Relaxed structures from a DFT study of B on N's site in YAl3N4 (Cm)

They can include metastable forms and reference structures, such as a clean host or a free molecule. Learned potentials proposed many of the starting structures, and made any amorphous part.

A periodic cell (Al27BN35Y9, charge +2), relaxed in r2SCAN:
72
Lattice="0 -9.8123 0 9.1326 0 5.0285 -8.6343 -4.9061 5.0669" pbc="T T T"
N 0.071 -8.134 1.338
N 0.069 -1.678 1.337
N 0.155 -4.906 1.421
N 2.462 -9.812 1.552
Al 1.866 -4.905 2.137
Al 1.713 -1.763 2.149
Al 1.714 -8.047 2.151
Al -1.357 -8.16 2.512
Al -1.346 -4.907 2.508
Al -1.357 -1.654 2.514
N -1.19 -9.812 3.448
N 4.899 -8.153 3.447
N 4.753 -4.903 3.42
N 4.9 -1.65 3.448
N -1.287 -6.532 3.549
N -1.287 -3.283 3.549
N -4.575 -6.557 3.915
N -4.577 -3.255 3.915
N -4.605 -9.811 3.954
N 1.273 -8.155 3.984
Al -5.445 -4.907 3.996
N 1.286 -4.905 4.002
N 1.27 -1.658 3.981
Al -5.48 -11.444 4.452
Al 0.401 -9.813 4.492
Al -5.481 -8.18 4.451
Al 0.38 -6.535 4.508
Al 6.368 -4.905 4.463
Al 0.379 -3.278 4.509
Al 6.431 -8.066 4.579
Al 6.433 -1.743 4.579
Y -2.679 -9.812 5.042
Y 3.274 -8.184 4.965
Y 3.243 -4.91 5.047
Y 3.27 -1.635 4.965
Y -8.566 -11.398 5.065
Y -8.563 -8.226 5.064
Y -8.574 -4.907 5.095
Y -2.733 -6.378 5.235
Y -2.735 -3.425 5.231
N 3.386 -9.817 6.323
B -4.883 -4.907 6.339
N -2.54 -11.495 6.366
N -2.54 -8.126 6.366
N 3.412 -6.575 6.364
N 3.412 -3.246 6.364
N 0.119 -9.811 6.51
N 6.068 -8.182 6.508
N 0.15 -6.573 6.515
N 6.054 -4.906 6.489
N 0.152 -3.239 6.517
N 6.068 -1.633 6.51
N -5.809 -11.466 6.552
N -5.809 -8.157 6.552
Al -0.827 -11.431 7.135
Al 5.076 -9.814 7.113
Al -0.828 -8.191 7.137
Al 5.136 -6.574 7.092
Al -0.609 -4.906 7.122
Al 5.134 -3.239 7.093
Al 1.904 -6.605 7.442
Al 1.905 -3.209 7.443
Al -4.002 -11.44 7.511
Al 1.918 -9.814 7.46
Al -4.002 -8.178 7.513
Al -3.125 -4.901 7.899
N 1.96 -4.908 8.371
N 2.046 -11.437 8.467
N 2.046 -8.19 8.464
N -1.349 -11.409 9.011
N -1.348 -8.213 9.013
N -1.435 -4.904 8.973

A periodic cell (Al27BN35Y9, charge +4), relaxed in r2SCAN:
72
Lattice="0 -9.8123 0 9.1326 0 5.0285 -8.6343 -4.9061 5.0669" pbc="T T T"
Y -0.016 -6.535 0.04
Y -0.018 -3.282 0.04
N 0.199 -8.162 1.399
N 0.187 -4.909 1.389
N 0.195 -1.655 1.399
N 2.77 -9.813 1.578
Al 1.868 -4.906 2.143
Al 1.873 -8.111 2.193
Al 1.869 -1.7 2.193
Al -1.278 -11.402 2.493
Al -1.276 -8.225 2.489
Al -1.239 -4.906 2.526
N 4.779 -8.204 3.445
N 4.779 -1.602 3.446
N -1.128 -9.812 3.493
N -1.318 -6.563 3.487
N 4.677 -4.906 3.516
N -1.315 -3.254 3.489
N -4.652 -9.807 4
N 1.229 -4.905 4.011
N 1.381 -8.147 4.054
N 1.377 -1.664 4.052
Al 6.449 -8.23 4.387
N -4.873 -6.182 4.444
Al 6.366 -4.907 4.38
N -4.87 -3.628 4.442
Al 6.449 -1.583 4.388
Al 0.478 -9.813 4.546
Al 0.372 -6.575 4.471
Al 0.369 -3.238 4.476
Al -5.562 -11.486 4.643
Al -5.562 -8.13 4.642
Y -2.688 -9.811 5.034
Y 3.348 -8.107 5.122
Y 3.148 -4.911 5.084
Y 3.34 -1.708 5.122
Y -2.7 -6.434 5.237
Y -8.275 -4.909 5.155
Y -2.713 -3.364 5.227
B -5.063 -4.907 5.356
N -2.591 -11.455 6.396
N 3.379 -9.814 6.371
N -2.593 -8.165 6.397
N 0.075 -6.616 6.447
N 6.203 -4.908 6.444
N 0.084 -13.011 6.454
N 6.112 -8.236 6.457
N 6.114 -1.576 6.461
N -5.801 -11.43 6.624
N 0.128 -9.812 6.551
N -5.802 -8.193 6.625
N 3.568 -6.404 6.683
N 3.571 -3.414 6.677
Al 5.429 -6.567 6.897
Al 5.429 -3.247 6.894
Al -0.871 -11.404 7.128
Al -0.873 -8.223 7.131
Al 5.081 -9.813 7.157
Al 1.802 -12.92 7.435
Al 1.793 -6.703 7.433
Al -0.216 -4.908 7.352
Al -4.043 -11.435 7.544
Al 1.908 -9.811 7.536
Al -4.046 -8.186 7.546
Al -4.062 -4.902 7.561
N 1.671 -4.905 8.053
Al 3.582 -4.907 8.121
N 2.03 -11.448 8.529
N 2.025 -8.175 8.527
N -1.41 -11.448 8.978
N -1.413 -8.177 8.98
N -1.204 -4.907 8.981

A periodic cell (Al27BN35Y9, charge -1, atomic moments summing to 0.5 μB), relaxed in r2SCAN:
72
Lattice="0 -9.8123 0 9.1326 0 5.0285 -8.6343 -4.9061 5.0669" pbc="T T T"
N 0.156 -8.189 1.38
N 0.155 -4.908 1.404
N 0.154 -1.625 1.379
N 2.835 -6.549 1.564
N 2.834 -3.264 1.564
Al 1.858 -4.907 2.164
Al 1.778 -8.134 2.257
Al 1.778 -1.678 2.255
N 2.724 -9.811 2.472
Al -1.324 -8.174 2.503
Al -1.361 -4.908 2.498
Al -1.324 -1.64 2.504
N 4.938 -8.15 3.447
N 4.797 -4.905 3.433
N 4.939 -1.658 3.447
N -1.203 -9.814 3.471
N -1.301 -6.525 3.523
N -1.3 -3.292 3.524
N -4.524 -6.598 3.796
N -4.528 -3.216 3.796
N -4.62 -9.812 3.924
N 1.265 -4.908 4.025
N 1.175 -11.518 4.08
N 1.174 -8.108 4.084
Al -5.433 -4.907 4.116
Al -5.458 -11.482 4.402
Al -5.457 -8.141 4.401
Al 0.376 -9.814 4.532
Al 6.49 -8.178 4.497
Al 6.41 -4.905 4.464
Al 6.491 -1.632 4.497
Al 0.327 -6.513 4.554
Al 0.328 -3.303 4.553
Y 3.247 -8.224 4.88
Y 3.245 -1.589 4.879
Y -2.712 -9.809 5.032
Y -8.335 -4.907 5.047
Y 3.255 -4.906 5.028
Y -8.531 -11.445 5.095
Y -8.529 -8.182 5.096
Y -2.789 -6.401 5.22
Y -2.792 -3.409 5.218
B -5.405 -4.912 6.136
N 3.392 -9.814 6.311
N 3.425 -6.623 6.267
N 3.424 -3.19 6.266
N -2.531 -11.472 6.367
N -2.531 -8.15 6.37
N 6.064 -4.906 6.441
N 0.12 -9.812 6.543
N 6.116 -8.203 6.465
N 0.124 -6.569 6.537
N 0.128 -3.24 6.537
N 6.116 -1.61 6.468
Al 5.145 -6.601 7.024
Al 5.144 -3.212 7.024
Al -0.819 -11.443 7.144
Al 5.103 -9.812 7.069
Al -0.819 -8.179 7.145
Al -0.752 -4.903 7.142
Al 1.923 -6.587 7.378
Al 1.924 -3.223 7.379
Al -3.978 -11.444 7.529
Al 1.93 -9.812 7.46
Al -3.98 -8.178 7.529
Al -3.879 -4.904 7.645
N 2.052 -4.905 8.206
N 2.048 -11.452 8.456
N 2.049 -8.171 8.453
N -1.311 -11.425 9.019
N -1.31 -8.196 9.021
N -1.236 -4.904 9.031

A periodic cell (Al27BN35Y9, charge +1, atomic moments summing to 0.6 μB), relaxed in r2SCAN:
72
Lattice="0 -9.8123 0 9.1326 0 5.0285 -8.6343 -4.9061 5.0669" pbc="T T T"
N 0.066 -8.149 1.341
N 0.065 -1.66 1.339
N 0.155 -4.905 1.416
N 2.475 -9.81 1.619
Al 1.866 -4.905 2.136
Al 1.72 -8.095 2.157
Al 1.72 -1.713 2.154
Al -1.36 -8.162 2.517
Al -1.348 -4.907 2.503
Al -1.359 -1.65 2.517
N 4.766 -4.904 3.408
N -1.211 -9.812 3.463
N 4.884 -8.131 3.49
N -1.286 -6.528 3.544
N -1.287 -3.284 3.542
N 4.885 -1.674 3.49
N -4.562 -6.613 3.856
N -4.564 -3.203 3.856
N -4.597 -9.813 3.956
N 1.243 -8.151 3.993
N 1.286 -4.906 4.002
N 1.241 -1.659 3.99
Al -5.364 -4.908 4.113
Al -5.473 -11.442 4.436
Al -5.472 -8.186 4.437
Al 0.385 -9.812 4.498
Al 0.371 -6.53 4.519
Al 6.38 -4.905 4.456
Al 0.371 -3.283 4.517
Al 6.428 -8.077 4.572
Al 6.429 -1.734 4.572
Y 3.246 -8.199 4.964
Y 3.251 -4.911 5.03
Y 3.243 -1.62 4.964
Y -8.554 -11.412 5.077
Y -2.685 -9.81 5.07
Y -8.554 -8.211 5.077
Y -8.564 -4.905 5.068
Y -2.772 -6.386 5.203
Y -2.77 -3.425 5.202
N 3.388 -9.817 6.338
N 3.408 -6.577 6.334
B -4.853 -4.903 6.269
N 3.409 -3.244 6.333
N -2.532 -11.508 6.381
N -2.534 -8.114 6.381
N 0.112 -9.811 6.515
N 6.077 -8.189 6.5
N 0.173 -6.565 6.533
N 6.055 -4.907 6.474
N 0.176 -3.245 6.531
N 6.078 -1.625 6.502
N -5.814 -11.472 6.558
N -5.815 -8.15 6.558
Al -0.819 -11.449 7.141
Al 5.085 -9.814 7.112
Al -0.82 -8.173 7.141
Al 5.128 -6.585 7.068
Al -0.668 -4.905 7.078
Al 5.128 -3.23 7.067
Al -4.001 -11.453 7.519
Al 1.912 -9.814 7.463
Al -4.002 -8.168 7.519
Al 1.937 -6.582 7.461
Al 1.939 -3.233 7.461
Al -3.234 -4.902 7.879
N 2.046 -4.908 8.412
N 2.045 -11.437 8.466
N 2.046 -8.192 8.465
N -1.461 -4.905 8.945
N -1.335 -11.414 9.017
N -1.335 -8.209 9.017

A periodic cell (Al27BN35Y9, charge +3, atomic moments summing to 0.6 μB), relaxed in r2SCAN:
72
Lattice="0 -9.8123 0 9.1326 0 5.0285 -8.6343 -4.9061 5.0669" pbc="T T T"
Y -0.015 -6.529 0.033
Y -0.016 -3.285 0.034
N 0.173 -8.151 1.392
N 0.183 -4.907 1.396
N 0.172 -1.663 1.391
N 2.706 -9.813 1.537
Al 1.871 -4.906 2.139
Al 1.856 -8.119 2.175
Al 1.854 -1.691 2.175
Al -1.294 -11.409 2.494
Al 4.457 -9.812 2.458
Al -1.293 -8.215 2.493
Al -1.252 -4.906 2.532
N 4.779 -8.219 3.415
N 4.779 -1.593 3.418
N -1.125 -9.811 3.486
N -1.317 -6.561 3.495
N 4.675 -4.909 3.514
N -1.316 -3.251 3.495
N -4.648 -9.81 3.992
N 1.387 -8.148 4.042
N 1.243 -4.904 4.012
N 1.384 -1.659 4.04
Al 6.444 -8.233 4.385
N -4.824 -6.209 4.37
Al 6.351 -4.907 4.414
N -4.82 -3.601 4.369
Al 6.443 -1.58 4.388
Al 0.482 -9.811 4.537
Al 0.375 -6.575 4.476
Al 0.375 -3.234 4.475
Al -5.531 -11.509 4.619
Al -5.533 -8.114 4.62
Y -2.688 -9.812 5.022
Y 3.356 -8.096 5.115
Y 3.162 -4.908 5.104
Y 3.348 -1.715 5.117
Y -8.26 -4.907 5.154
Y -2.657 -6.398 5.295
Y -2.658 -3.414 5.293
B -4.893 -4.906 5.385
N -2.583 -11.45 6.398
N 3.374 -9.812 6.359
N -2.585 -8.175 6.4
N 0.112 -12.975 6.452
N 0.135 -9.811 6.549
N 6.089 -8.224 6.472
N 0.111 -6.648 6.453
N 6.18 -4.906 6.476
N 6.091 -1.587 6.476
N -5.802 -11.437 6.608
N -5.803 -8.187 6.609
N 3.547 -6.417 6.671
N 3.547 -3.4 6.67
Al 5.396 -6.564 7
Al 5.396 -3.249 7
Al -0.865 -11.393 7.133
Al -0.865 -8.231 7.135
Al 5.074 -9.812 7.157
Al -0.28 -4.907 7.297
Al 1.793 -12.919 7.434
Al 1.793 -6.706 7.434
Al -4.043 -11.436 7.534
Al 1.916 -9.812 7.538
Al -4.044 -8.19 7.538
N 1.659 -4.906 8.053
Al 3.561 -4.906 8.158
N 2.035 -11.446 8.534
N 2.034 -8.179 8.534
N -1.417 -11.442 8.987
N -1.419 -8.182 8.988
N -1.203 -4.907 8.991

A periodic cell (Al27BN35Y9, charge +6), relaxed in r2SCAN:
72
Lattice="0 -9.8123 0 9.1326 0 5.0285 -8.6343 -4.9061 5.0669" pbc="T T T"
Y -0.019 -6.52 0.033
Y -0.019 -3.298 0.031
N 0.19 -8.15 1.394
N 0.16 -4.908 1.412
N 0.186 -1.669 1.395
N 2.786 -9.814 1.545
Al 1.847 -4.905 2.143
Al 1.843 -8.054 2.188
Al 1.839 -1.76 2.189
Al -1.287 -11.402 2.488
Al -1.285 -8.228 2.483
Al -1.265 -4.907 2.546
Al 4.227 -9.814 2.737
N 4.792 -8.215 3.356
N 4.784 -1.597 3.374
N -1.101 -9.813 3.472
N -1.362 -6.588 3.529
N 4.669 -4.905 3.511
N -1.363 -3.234 3.536
N -4.634 -9.811 3.974
N 1.21 -4.906 4.012
N 1.422 -8.139 4.058
N 1.413 -1.673 4.057
Al 6.465 -8.226 4.359
Al 6.361 -4.907 4.384
Al 6.46 -1.588 4.365
Al 0.503 -9.811 4.539
Al 0.379 -6.582 4.473
N -4.824 -6.17 4.474
N -4.825 -3.64 4.478
Al 0.375 -3.234 4.475
Al -5.548 -11.475 4.636
Al -5.544 -8.144 4.635
Y -2.666 -9.798 4.983
Y 3.135 -4.907 5.083
Y 3.386 -8.069 5.157
Y -8.338 -4.91 5.161
Y 3.369 -1.75 5.161
Y -2.623 -13.199 5.341
Y -2.611 -6.417 5.332
B -5.156 -4.905 5.273
N 3.384 -9.814 6.332
N -2.589 -11.444 6.369
N -2.591 -8.161 6.374
N 6.108 -8.239 6.415
N 0.06 -6.6 6.448
N 6.11 -1.577 6.423
N 0.139 -9.808 6.539
N 6.203 -4.908 6.459
N 0.06 -3.208 6.451
N -5.81 -11.415 6.61
N -5.81 -8.208 6.61
N 3.583 -6.393 6.706
N 3.583 -3.427 6.709
Al 5.456 -6.571 6.918
Al 5.454 -3.245 6.917
Al -0.851 -11.381 7.129
Al 5.088 -9.814 7.133
Al -0.853 -8.237 7.131
Al -0.13 -4.906 7.371
Al 1.811 -12.914 7.457
Al -4.069 -11.397 7.507
Al 1.921 -9.809 7.527
Al -4.07 -8.221 7.51
Al 1.811 -6.71 7.452
N 1.691 -4.906 8.083
Al 3.614 -4.909 8.089
N 2.04 -11.438 8.526
N 2.04 -8.183 8.526
N -1.223 -4.909 8.916
N -1.418 -11.445 8.959
N -1.42 -8.18 8.962

A periodic cell (Al27BN35Y9, charge +5, atomic moments summing to 0.6 μB), relaxed in r2SCAN:
72
Lattice="0 -9.8123 0 9.1326 0 5.0285 -8.6343 -4.9061 5.0669" pbc="T T T"
Y -0.015 -6.529 0.039
Y -0.015 -3.288 0.039
N 0.204 -8.161 1.398
N 0.176 -4.908 1.398
N 0.2 -1.656 1.397
N 2.806 -9.814 1.568
Al 1.859 -4.905 2.143
Al 1.866 -8.086 2.196
Al 1.862 -1.726 2.196
Al -1.276 -11.401 2.489
Al -1.276 -8.226 2.487
Al -1.25 -4.907 2.533
Al 4.436 -9.811 2.611
N 4.784 -8.203 3.416
N 4.781 -1.605 3.424
N -1.116 -9.813 3.481
N -1.337 -6.573 3.504
N 4.677 -4.906 3.514
N -1.336 -3.244 3.506
N -4.641 -9.81 3.991
N 1.22 -4.906 4.01
N 1.398 -8.142 4.058
N 1.391 -1.669 4.056
Al 6.457 -8.224 4.377
Al 6.367 -4.907 4.381
Al 6.455 -1.589 4.381
Al 0.487 -9.812 4.542
Al 0.374 -6.577 4.473
N -4.861 -6.173 4.458
N -4.862 -3.638 4.461
Al 0.371 -3.237 4.475
Al -5.559 -11.477 4.64
Al -5.557 -8.142 4.639
Y -2.674 -9.804 5.013
Y 3.36 -8.088 5.141
Y 3.143 -4.908 5.077
Y 3.348 -1.733 5.14
Y -8.324 -4.908 5.151
Y -2.66 -6.428 5.275
B -5.146 -4.906 5.291
Y -2.672 -3.377 5.272
N -2.593 -11.451 6.384
N 3.383 -9.816 6.357
N -2.595 -8.164 6.389
N 6.113 -8.239 6.439
N 0.068 -6.609 6.45
N 6.115 -1.575 6.444
N 0.072 -13.013 6.452
N 0.135 -9.81 6.545
N 6.204 -4.908 6.45
N -5.803 -11.423 6.618
N -5.804 -8.2 6.619
N 3.575 -6.397 6.693
N 3.575 -3.422 6.694
Al 5.443 -6.569 6.901
Al 5.442 -3.245 6.896
Al -0.866 -11.392 7.127
Al 5.087 -9.813 7.148
Al -0.866 -8.23 7.13
Al 1.801 -12.919 7.446
Al 1.799 -6.705 7.442
Al -0.176 -4.906 7.36
Al -4.054 -11.417 7.531
Al 1.913 -9.81 7.533
Al -4.056 -8.203 7.534
N 1.678 -4.906 8.071
Al 3.593 -4.908 8.091
N 2.033 -11.444 8.527
N 2.031 -8.178 8.526
N -1.219 -4.907 8.95
N -1.41 -11.446 8.97
N -1.412 -8.178 8.973

A periodic cell (Al27BN35Y9, charge -2), relaxed in r2SCAN:
72
Lattice="0 -9.8123 0 9.1326 0 5.0285 -8.6343 -4.9061 5.0669" pbc="T T T"
Y -0.037 -9.813 0.093
N 0.182 -8.12 1.346
N 0.194 -4.908 1.286
N 0.184 -1.695 1.346
Al 1.864 -8.172 2.117
Al 1.879 -4.905 2.06
Al 1.865 -1.638 2.116
Al -1.378 -8.116 2.428
Al -1.295 -4.908 2.401
Al -1.378 -1.702 2.425
N 4.689 -8.203 3.425
N -1.153 -6.474 3.381
N 4.724 -4.903 3.404
N -1.152 -3.342 3.38
N 4.694 -1.602 3.424
B -1.534 -9.818 3.469
N 1.321 -4.906 3.924
N -4.778 -9.81 4.02
N 1.341 -8.173 3.985
N -4.616 -6.53 3.959
N -4.616 -3.278 3.958
N 1.34 -1.635 3.982
Al 6.31 -8.163 4.432
Al 0.432 -6.546 4.432
Al 6.332 -4.904 4.436
Al 0.433 -3.265 4.43
Al 6.313 -1.645 4.432
Al -5.54 -11.474 4.482
Al 0.299 -9.811 4.491
Al -5.54 -8.148 4.482
Al -5.518 -4.904 4.495
Y -2.635 -13.024 4.981
Y -2.637 -6.586 4.984
Y 3.222 -4.907 5.008
Y 3.265 -11.417 5.107
Y 3.265 -8.211 5.111
Y -2.942 -9.804 5.229
N -2.58 -4.899 6.325
N 5.991 -8.079 6.381
N 3.331 -6.506 6.39
N 3.331 -3.308 6.39
N 5.993 -1.732 6.381
N -5.791 -11.458 6.538
N -2.548 -11.51 6.459
N 3.485 -9.816 6.471
N -5.792 -8.166 6.536
N -2.547 -8.101 6.459
N 0.108 -6.526 6.495
N -5.822 -4.904 6.519
N 6.028 -4.906 6.469
N 0.107 -3.28 6.494
N 0.179 -9.808 6.608
Al -0.835 -11.43 7.128
Al -0.833 -8.187 7.129
Al 5.053 -6.523 7.093
Al -0.887 -4.902 7.113
Al 5.053 -3.289 7.092
Al 5.301 -9.813 7.261
Al -4.042 -11.486 7.527
Al 1.968 -9.812 7.542
Al -4.042 -8.133 7.529
Al 1.852 -6.509 7.495
Al -4.044 -4.902 7.466
Al 1.852 -3.299 7.494
N 2.003 -11.489 8.475
N 2.004 -8.133 8.473
N 1.964 -4.904 8.529
N -1.425 -11.443 8.998
N -1.422 -8.178 8.999
N -1.427 -4.903 8.985
Y 0.501 -11.449 10.059
Y 0.505 -8.178 10.059

A periodic cell (Al27BN35Y9), relaxed in r2SCAN:
72
Lattice="0 -9.8123 0 9.1326 0 5.0285 -8.6343 -4.9061 5.0669" pbc="T T T"
Y -0.061 -9.712 0.138
Y 0.069 -3.003 0.158
N 0.206 -7.941 1.257
N 0.108 -4.764 1.304
N -0.093 -1.33 1.818
Al 1.875 -8.088 2.089
Al 1.815 -4.875 2.07
Al -1.354 -8.105 2.299
Al 1.877 -1.577 2.25
Al -1.352 -5.002 2.439
Al -1.755 -1.987 2.479
B -0.822 -10.118 2.928
N 4.73 -8.119 3.338
N -1.21 -6.611 3.428
N 4.729 -4.848 3.428
N 4.707 -1.628 3.371
N -1.275 -3.482 3.492
N 1.247 -4.943 3.924
N -4.533 -9.809 3.99
N 1.392 -8.16 3.973
N -4.65 -6.552 3.98
N -4.656 -3.321 3.989
N 1.451 -1.739 4.09
Al 6.32 -8.148 4.393
Al 6.315 -1.663 4.392
Al -5.477 -11.439 4.478
Al -5.5 -8.201 4.495
Al 0.408 -6.59 4.465
Al -5.568 -4.937 4.517
Al 6.336 -4.884 4.459
Al 0.393 -3.308 4.49
Al 0.583 -9.867 4.558
Y -2.419 -9.77 4.836
Y 3.323 -8.206 5.046
Y -2.7 -6.52 5.047
Y 3.169 -4.99 4.986
Y -2.733 -13.06 5.103
Y 3.385 -1.727 5.158
N -2.554 -11.315 6.319
N 3.385 -9.82 6.418
N -2.543 -8.196 6.358
N 5.965 -8.146 6.4
N 3.302 -6.576 6.411
N -2.565 -4.904 6.414
N 3.266 -3.445 6.414
N 5.825 -1.808 6.377
N -5.871 -14.697 6.55
N -5.799 -11.377 6.509
N 0.151 -9.806 6.54
N -5.899 -8.119 6.521
N 0.095 -6.554 6.517
N 6.007 -4.97 6.495
N 0.066 -3.279 6.534
Al -0.873 -11.422 7.106
Al 5.113 -9.83 7.133
Al 5.014 -6.563 7.124
Al 4.944 -3.439 7.145
Al -0.844 -8.187 7.156
Al -0.863 -4.92 7.156
Al -4.018 -11.353 7.45
Al 1.899 -9.811 7.507
Al -4.047 -8.171 7.453
Al 1.838 -6.573 7.527
Al -4.06 -4.887 7.493
Al 1.821 -3.327 7.528
N 2.066 -11.471 8.446
N 1.969 -8.215 8.561
N 1.911 -4.966 8.578
N -1.432 -11.43 8.968
N -1.335 -8.171 9.049
N -1.425 -4.914 9.031
Y 0.526 -11.263 9.975

A periodic cell (Al27BN35Y9, charge +2), relaxed in r2SCAN:
72
Lattice="0 -9.8123 0 9.1326 0 5.0285 -8.6343 -4.9061 5.0669" pbc="T T T"
Y 0.084 -6.655 0.134
Y 0.085 -3.147 0.134
N 0.078 -4.901 1.307
N 0.04 -8.481 1.642
N 0.038 -1.32 1.643
Al 1.793 -4.903 2.088
Al 1.939 -8.199 2.209
Al 1.94 -1.609 2.208
Al -1.64 -8.04 2.325
Al -1.641 -1.766 2.326
B -0.303 -9.809 2.485
Al -1.383 -4.904 2.465
N 4.713 -8.139 3.332
N 4.713 -1.669 3.332
N -1.255 -6.581 3.429
N 4.736 -4.906 3.448
N -1.253 -3.226 3.427
N 1.184 -4.905 3.925
N -4.5 -9.811 4.039
N -4.672 -6.53 3.986
N -4.671 -3.279 3.986
N 1.461 -8.095 4.061
N 1.46 -1.711 4.06
Al 6.309 -8.138 4.348
Al 6.307 -1.672 4.35
Al -5.501 -11.428 4.495
Al 0.709 -9.81 4.541
Al -5.503 -8.195 4.494
Al 0.403 -6.566 4.493
Al -5.563 -4.905 4.52
Al 6.367 -4.905 4.482
Al 0.404 -3.244 4.492
Y -2.358 -9.814 4.909
Y 3.133 -4.909 4.979
Y -2.749 -13.061 5.074
Y 3.391 -8.157 5.125
Y -2.751 -6.56 5.076
Y 3.389 -1.658 5.125
N -2.549 -11.354 6.35
N -2.549 -8.27 6.351
N 5.867 -8.107 6.388
N 3.293 -6.476 6.404
N -2.571 -4.905 6.362
N 3.292 -3.34 6.402
N 5.866 -1.701 6.389
N -5.904 -11.445 6.514
N 0.118 -9.812 6.49
N 3.333 -9.814 6.471
N -5.902 -8.174 6.517
N 0.075 -6.544 6.517
N 6.011 -4.904 6.528
N 0.076 -3.268 6.516
N -5.826 -4.904 6.562
Al 4.966 -6.456 7.149
Al -0.876 -4.905 7.088
Al 4.966 -3.354 7.149
Al -0.842 -11.436 7.152
Al 5.046 -9.811 7.173
Al -0.843 -8.187 7.153
Al -4.048 -11.388 7.459
Al 1.836 -9.814 7.54
Al -4.048 -8.234 7.461
Al 1.835 -6.544 7.506
Al -4.037 -4.904 7.485
Al 1.836 -3.269 7.506
N 1.969 -11.448 8.542
N 1.967 -8.18 8.542
N 1.954 -4.907 8.525
N -1.333 -11.451 9.041
N -1.336 -8.17 9.044
N -1.491 -4.906 8.961
Y 0.392 -4.9 9.994

A periodic cell (Al27BN35Y9, charge +4), relaxed in r2SCAN:
72
Lattice="0 -9.8123 0 9.1326 0 5.0285 -8.6343 -4.9061 5.0669" pbc="T T T"
Y -0.017 -3.189 0.025
Y 0.011 -0.03 0.048
N 0.08 -8.181 1.344
N 0.137 -4.84 1.32
N 0.102 -1.604 1.678
Al 2.17 -1.581 2.022
Al 1.817 -8.149 2.072
Al 1.846 -4.907 2.083
Al -1.74 -11.136 2.328
Al -1.448 -7.978 2.325
Al -1.348 -4.896 2.389
B 0.126 -2.204 2.976
N 4.624 -1.607 3.32
N 4.714 -8.13 3.407
N 4.73 -4.894 3.396
N -0.955 -3.091 3.421
N -1.246 -6.48 3.45
N 1.189 -1.757 3.908
N -4.615 -13.05 3.953
N -4.618 -9.772 3.965
N 7.211 -9.81 3.978
N 1.226 -8.225 3.951
N -4.664 -6.51 3.985
N 1.289 -4.96 3.989
Al 6.315 -8.142 4.43
Al 6.33 -4.882 4.432
Al 6.263 -1.611 4.354
Al -5.504 -11.416 4.488
Al -5.535 -8.156 4.467
Al 0.363 -6.561 4.508
Al -5.52 -4.863 4.46
Al 0.529 -9.777 4.667
Al 0.491 -3.473 4.783
Y -2.647 -9.775 4.982
Y 3.218 -8.102 5.009
Y 3.262 -4.928 5.017
Y -2.646 -3.242 4.977
Y 3.245 -11.434 5.052
Y -2.754 -6.503 5.091
N -2.591 -11.417 6.314
N 3.269 -9.758 6.337
N -2.556 -8.202 6.362
N 3.33 -6.514 6.41
N -2.551 -4.823 6.378
N 3.276 -3.274 6.356
N 5.837 -1.595 6.385
N -5.82 -14.648 6.49
N -5.862 -11.434 6.524
N 0.075 -9.827 6.517
N -5.828 -8.168 6.498
N 5.961 -8.117 6.481
N 0.078 -6.534 6.516
N 6.018 -4.843 6.526
N 0.088 -3.277 6.603
Al 4.948 -9.714 7.115
Al -0.87 -8.152 7.146
Al 4.967 -3.273 7.115
Al -0.913 -11.444 7.153
Al 5.015 -6.481 7.161
Al -0.878 -4.909 7.181
Al -4.033 -14.625 7.475
Al -4.058 -11.421 7.462
Al 1.864 -9.789 7.526
Al -4.036 -8.206 7.467
Al 1.848 -6.519 7.503
Al 1.868 -3.256 7.548
N 2.025 -11.422 8.479
N 1.95 -8.161 8.512
N 1.963 -4.886 8.532
N -1.418 -11.421 9.005
N -1.43 -8.136 9.009
Y 0.532 -11.415 10.06

A periodic cell (Al27BN35Y9, charge -1, atomic moments summing to 0.7 μB), relaxed in r2SCAN:
72
Lattice="0 -9.8123 0 9.1326 0 5.0285 -8.6343 -4.9061 5.0669" pbc="T T T"
Y -0.041 -9.812 0.107
N 0.158 -4.907 1.292
N 0.144 -8.119 1.376
N 0.144 -1.694 1.374
Al 1.85 -8.164 2.124
Al 1.851 -4.905 2.061
Al 1.849 -1.645 2.122
Al -1.434 -8.039 2.404
Al -1.321 -4.906 2.414
Al -1.433 -1.773 2.403
B -1.312 -9.814 3.38
N 4.698 -8.182 3.401
N -1.196 -6.465 3.416
N 4.718 -4.904 3.413
N -1.195 -3.347 3.415
N 4.7 -1.626 3.4
N 1.29 -4.905 3.925
N -4.656 -9.809 3.988
N 1.356 -8.159 3.999
N -4.628 -6.525 3.968
N -4.628 -3.283 3.968
N 1.354 -1.648 3.997
Al 6.309 -8.159 4.421
Al 0.414 -6.545 4.446
Al 6.325 -4.904 4.445
Al 0.414 -3.265 4.445
Al 6.311 -1.649 4.42
Al -5.511 -11.454 4.483
Al -5.512 -8.167 4.481
Al -5.539 -4.905 4.503
Al 0.418 -9.811 4.565
Y -2.673 -6.556 5.028
Y 3.199 -4.907 5.002
Y -2.672 -3.252 5.026
Y 3.283 -11.451 5.092
Y -2.736 -9.811 5.093
Y 3.283 -8.175 5.095
N -2.554 -11.466 6.421
N 3.426 -9.814 6.43
N -2.555 -8.156 6.42
N 5.957 -8.088 6.398
N 3.318 -6.494 6.397
N -2.577 -4.904 6.374
N 3.317 -3.319 6.397
N 5.957 -1.722 6.397
N -5.811 -11.446 6.522
N -5.812 -8.176 6.522
N 0.095 -6.532 6.509
N -5.846 -4.904 6.529
N 6.018 -4.904 6.478
N 0.095 -3.276 6.508
N 0.156 -9.81 6.598
Al -0.848 -11.442 7.14
Al -0.848 -8.18 7.14
Al 5.027 -6.502 7.11
Al -0.877 -4.904 7.14
Al 5.026 -3.307 7.109
Al 5.183 -9.812 7.166
Al -4.05 -11.453 7.499
Al 1.933 -9.811 7.52
Al -4.051 -8.168 7.499
Al 1.85 -6.518 7.506
Al -4.062 -4.903 7.482
Al 1.85 -3.29 7.506
N 2.027 -11.463 8.476
N 2.027 -8.159 8.474
N 1.948 -4.905 8.54
N -1.42 -11.442 9.003
N -1.419 -8.178 9.003
N -1.43 -4.903 9.01
Y 0.521 -11.456 10.06
Y 0.523 -8.169 10.059
